Relaxed point defects in Zn3Te2Se (Cc)

Each is one defect in a periodic cell, named by the atoms that it adds and removes. Nearby atoms may have rearranged, and its site needn't be the most stable one. Unless it was free, the lattice is the bulk crystal's, which may come from another functional.

One interstitial B atom (BSe12Te24Zn36, net moment 1 μB), relaxed in r2SCAN+rVV10 with the lattice free:
73
Lattice="-0.0135 -12.5581 0.0008 8.5023 -6.2705 6.8492 -4.9483 -12.5634 13.814" pbc="T T T"
Zn 0.028 -2.959 0.111
Zn 2.633 -7.063 3.215
Zn -1.168 -13.471 3.431
Zn 2.615 -3.341 3.391
Zn 2.535 -11.477 3.598
Zn -1.174 -9.511 3.567
B 1.91 -5.202 3.86
Te 5.008 -15.589 4.341
Te 1.31 -13.697 4.311
Te 1.326 -9.253 4.309
Se 4.904 -11.518 4.352
Te 5 -7.327 4.358
Se 0.469 -5.612 4.988
Zn 4.884 -11.578 6.835
Zn 1.369 -13.573 6.923
Zn -2.449 -11.595 6.879
Zn 1.209 -9.236 6.926
Zn -2.493 -15.546 7.024
Zn 4.841 -15.515 6.958
Zn -2.322 -7.323 7.032
Zn 5.009 -7.312 6.984
Zn 1.108 -17.855 7.369
Te 0.043 -11.459 7.75
Te 3.678 -17.736 7.812
Te 7.33 -15.706 7.786
Se 3.672 -13.523 7.792
Te 7.364 -11.461 7.788
Te 3.681 -9.428 7.799
Se 7.341 -7.242 7.79
Te -0.026 -15.6 7.912
Se -0.031 -7.355 7.972
Zn -3.691 -13.478 10.341
Zn 3.504 -13.521 10.275
Zn 3.529 -22.045 10.421
Zn -0.079 -19.799 10.426
Zn 3.804 -17.757 10.445
Zn 0.128 -11.484 10.373
Zn 6.998 -11.487 10.362
Zn -3.543 -17.763 10.465
Zn -0.1 -15.771 10.516
Zn -3.703 -9.525 10.469
Te 6.002 -21.822 11.246
Se 6.135 -17.795 11.241
Te 5.937 -13.691 11.242
Se 2.427 -11.522 11.239
Te -1.23 -21.974 11.277
Te 2.413 -19.84 11.276
Se -1.23 -17.805 11.267
Te 2.395 -15.673 11.27
Te -1.22 -13.541 11.27
Zn 2.388 -24.141 13.731
Zn -1.271 -17.857 13.736
Zn -4.925 -24.15 13.796
Zn -1.26 -21.893 13.879
Zn -4.778 -19.893 13.921
Zn 2.53 -19.844 13.904
Zn 2.366 -15.549 13.894
Zn -1.09 -13.512 13.882
Se -2.413 -19.86 14.591
Te -2.399 -15.655 14.613
Te 4.858 -24.027 14.681
Te 1.222 -21.991 14.706
Se 4.858 -19.802 14.703
Te 1.189 -17.747 14.727
Te 4.856 -15.722 14.697
Se 1.227 -13.52 14.704
Te -2.47 -24.03 14.769
Zn 1.181 -25.989 17.193
Zn 1.165 -22.109 17.33
Zn 1.338 -17.757 17.359
Te 3.638 -26.134 18.14
Te 3.645 -21.916 18.145
Se 3.655 -17.801 18.161
